Relaxed structures from a DFT study of these cases:
- an O vacancy near the interface of amorphous HfO2 on amorphous InGaZn4O7
- an O vacancy with added NH near the interface of amorphous HfO2 on amorphous InGaZn4O7

They can include metastable forms and reference structures, such as a clean host or a free molecule. Learned potentials proposed many of the starting structures, and made any amorphous part.

A periodic cell (Ga11Hf40In11O157Zn44), relaxed in r2SCAN:
263
Lattice="11 0 0 0 11 0 0 0 26.5684" pbc="T T T"
O 4.422 8.63 0.042
O 2.99 6.383 0.537
O 10.988 7.055 0.601
In 1.447 2.552 0.888
O 6.758 8.99 0.923
O 9.734 9.461 0.948
Zn 0.125 10.808 1.117
Zn 7.331 7.146 1.2
O 1.908 9.992 1.2
O 6.178 5.578 1.268
O 1.239 4.525 1.411
Zn 2.882 8.35 1.359
O 5.177 0.009 1.51
Zn 5.898 1.831 1.463
In 7.982 10.513 1.62
Zn 4.397 5.943 1.934
O 10.82 1.581 2.022
Zn 3.315 0.06 2.111
O 7.757 1.448 2.329
Zn 10.172 7.862 2.253
O 2.597 1.835 2.483
O 5.31 3.319 2.514
Zn 5.508 9.14 2.537
O 8.86 4.128 2.67
Zn 6.882 4.379 2.698
Ga 9.258 2.366 2.802
O 8.402 7.249 2.824
O 4.194 7.776 2.78
Zn 1.417 5.17 3.183
O 3.407 5.409 3.562
O 7.028 9.936 3.583
Zn 0.948 1.829 3.738
O 0.066 6.488 3.664
In 3.703 3.21 3.761
O 10.254 9.15 3.931
O 3.977 10.517 3.946
In 9 5.686 4.16
Zn 5.767 0.214 4.388
O 1.662 3.534 4.399
O 9.928 1.853 4.515
O 2.16 8.335 4.504
Zn 8.187 8.693 4.519
O 7.041 4.867 4.614
Ga 3.583 7.025 4.558
Zn 10.122 10.918 4.729
Ga 0.388 7.922 4.797
O 5.019 2.03 4.996
O 1.259 0.274 5.069
Ga 2.723 10 5.132
Zn 6.367 3.329 5.49
O 5.028 7.378 5.645
O 8.237 7.171 5.703
Zn 1.005 4.66 5.904
O 10.009 4.926 5.891
Zn 9.534 3.025 6.125
Zn 6.483 6.125 6.108
O 8.851 10.342 6.088
O 2.35 6.072 6.201
O 5.972 10.794 6.389
Ga 1.168 1.299 6.642
O 0.077 7.892 6.599
Zn 4.664 1.283 6.748
O 7.745 2.377 6.73
Zn 5.32 8.927 6.773
Ga 7.654 0.465 6.933
O 0.432 2.941 6.911
O 5.338 4.477 6.861
O 3.242 9.437 6.852
Zn 10.139 9.511 7.348
O 2.844 1.077 7.393
Zn 3.672 5.248 7.382
In 9.42 6.519 7.364
Zn 1.981 7.631 7.516
O 0.119 0.202 7.705
O 7.586 5.521 8.037
In 6.575 3.639 8.424
O 6.294 8.286 8.408
Ga 2.635 10.398 8.439
O 5.229 1.987 8.486
Zn 0.583 3.816 8.706
O 7.711 0.22 8.754
O 2.564 4.07 8.826
O 10.657 5.522 8.783
O 3.488 6.859 8.764
O 9.368 8.341 8.752
O 1.496 8.996 8.899
Zn 3.316 2.299 9.15
Ga 0.208 0.837 9.443
Zn 4.592 8.297 9.498
Zn 5.741 0.501 9.597
O 4.186 10.202 9.567
In 6.672 6.431 9.704
O 2.02 0.737 9.829
O 10.604 2.506 9.792
In 7.658 9.283 9.816
O 5.304 4.834 10.083
In 3.259 5.467 10.312
In 10.901 8.8 10.263
Zn 8.229 1.341 10.369
O 7.342 3.094 10.44
O 10.167 10.749 10.441
Ga 10.228 5.834 10.514
O 4.102 1.95 11.019
O 8.383 6.064 10.964
O 5.964 8.034 10.992
O 6.878 10.931 11.108
O 0.508 7.016 11.168
Zn 5.564 3.277 11.39
In 3.339 10.929 11.439
O 8.867 8.752 11.523
Zn 10.687 2.549 11.748
Zn 8.368 4.222 11.69
O 10.415 4.473 11.767
O 2.354 4.532 12.03
O 3.731 6.884 12.041
O 1.671 9.712 11.954
O 9.032 1.508 12.224
Zn 2.678 2.655 12.186
Zn 2.061 7.861 12.197
Zn 9.265 10.526 12.204
Zn 8.228 7.293 12.628
Ga 5.078 8.03 12.729
O 4.587 9.927 12.834
O 0.938 1.733 12.952
Zn 0.721 5.393 12.963
Zn 6.4 10.725 12.967
O 5.173 3.915 13.217
Zn 3.758 5.274 13.26
Zn 0.872 10.723 13.386
O 8.231 4.035 13.625
O 6.435 6.967 13.579
O 3.383 1.632 13.696
O 6.529 1.532 13.791
Ga 8.257 2.189 13.795
O 10.181 9.838 13.826
O 9.591 6.561 13.895
O 1.46 7.06 13.86
Zn 6.529 4.942 14.234
Zn 10.773 8.023 14.322
O 7.139 9.516 14.333
O 0.442 4.028 14.486
O 4.212 8.195 14.696
Hf 4.911 2.248 14.796
Hf 1.538 2.092 14.946
Zn 3.986 10.15 14.918
O 9.3 1.305 14.993
O 3.381 5.521 15.097
O 1.864 10.944 15.114
Hf 9.509 5.176 15.379
Hf 8.762 10.268 15.359
Hf 2.564 7.271 15.635
Hf 6.598 7.744 15.613
O 0.531 4.882 15.709
O 7.486 5.872 15.776
O 3.089 2.917 15.888
O 5.573 3.847 15.923
O 4.915 0.562 15.963
O 0.693 8.042 16.143
O 8.46 3.664 16.195
O 8.521 8.321 16.16
O 0.324 1.975 16.471
O 10.316 10.069 16.615
O 7.737 0.429 16.686
Hf 3.746 4.58 16.861
O 5.299 6.581 16.909
O 2.982 8.915 16.959
O 5.965 9.058 17.032
Hf 1.357 10.211 17.01
Hf 9.149 1.995 17.071
O 9.815 6.068 17.227
Hf 6.909 4.584 17.474
Hf 10.103 8.053 17.499
O 2.764 6.262 17.608
Hf 6.002 0.028 17.688
O 2.065 0.68 18.072
O 10.305 3.531 18.205
Hf 4.456 7.96 18.187
O 7.543 2.819 18.363
O 5.066 4.298 18.405
O 10.179 0.952 18.523
Hf 0.914 2.252 18.505
O 2.45 3.759 18.501
O 0.411 9.335 18.701
O 7.723 5.832 18.862
O 4.717 9.883 18.891
O 5.111 1.431 19.036
O 8.784 8.651 18.983
O 7.479 0.222 19.206
Hf 9.711 5.152 19.255
O 0.323 6.851 19.274
Hf 1.955 5.603 19.613
Hf 9.332 10.61 19.728
O 5.633 7.443 19.817
Hf 4.259 3.103 19.862
O 3.015 7.564 19.861
Hf 7.616 7.622 20.297
Hf 7.367 2.04 20.412
Hf 1.121 8.61 20.391
O 0.802 1.909 20.502
O 8.824 3.721 20.532
O 0.343 4.576 20.458
Hf 4.399 10.968 20.497
O 2.454 10.134 20.682
O 3.174 4.503 20.829
O 9.093 6.461 20.929
O 9.123 1.224 20.988
O 5.881 3.464 20.956
O 3.363 1.609 21.113
O 10.923 10.233 21.111
O 6.163 0.554 21.406
O 8.313 9.462 21.396
Hf 10.346 2.917 21.555
Hf 4.449 7.448 21.62
O 4.772 9.492 21.812
Hf 1.643 0.612 21.883
O 2.253 6.517 21.934
O 0.031 7.892 22.129
O 6.59 7.826 22.22
O 4.951 5.665 22.39
Hf 6.611 10.017 22.642
O 7.506 2.508 22.68
Hf 9.733 6.272 22.794
O 10.9 1.166 22.923
O 1.495 3.38 22.919
Hf 6.367 4.131 22.913
Hf 2.999 4.671 22.862
Hf 9.951 9.905 22.93
O 10.06 4.315 23.08
O 7.797 5.65 23.225
O 1.543 9.739 23.176
Hf 1.607 7.691 23.526
O 3.717 7.89 23.534
O 4.519 3.422 23.574
O 8.3 10.866 23.568
O 2.342 1.022 23.842
O 8.964 8.07 23.751
O 5.721 0.622 24.255
Hf 7.067 7.23 24.288
Hf 0.62 2.385 24.524
O 6.226 9.036 24.519
Hf 7.692 1.524 24.601
O 2.465 5.79 24.559
O 0.001 6.7 24.554
Hf 4.063 1.899 24.886
O 7.261 3.676 24.943
Zn 9.197 4.016 24.917
O 10.683 9.727 24.854
O 9.564 2.07 24.953
O 5.604 6.085 25.129
Hf 1.863 10.389 25.188
Hf 3.934 7.177 25.416
O 2.006 8.342 25.445
O 2.429 2.945 25.639
O 0.033 4.081 25.656
O 3.683 0.056 25.793
Hf 9.934 8.11 25.782
O 8.219 7.075 25.983
O 0.814 0.903 26.088
Hf 5.594 10.256 26.088
O 7.34 0.409 26.311
O 5.214 2.609 26.334
Zn 6.008 4.404 26.279
Hf 1.145 5.657 26.294
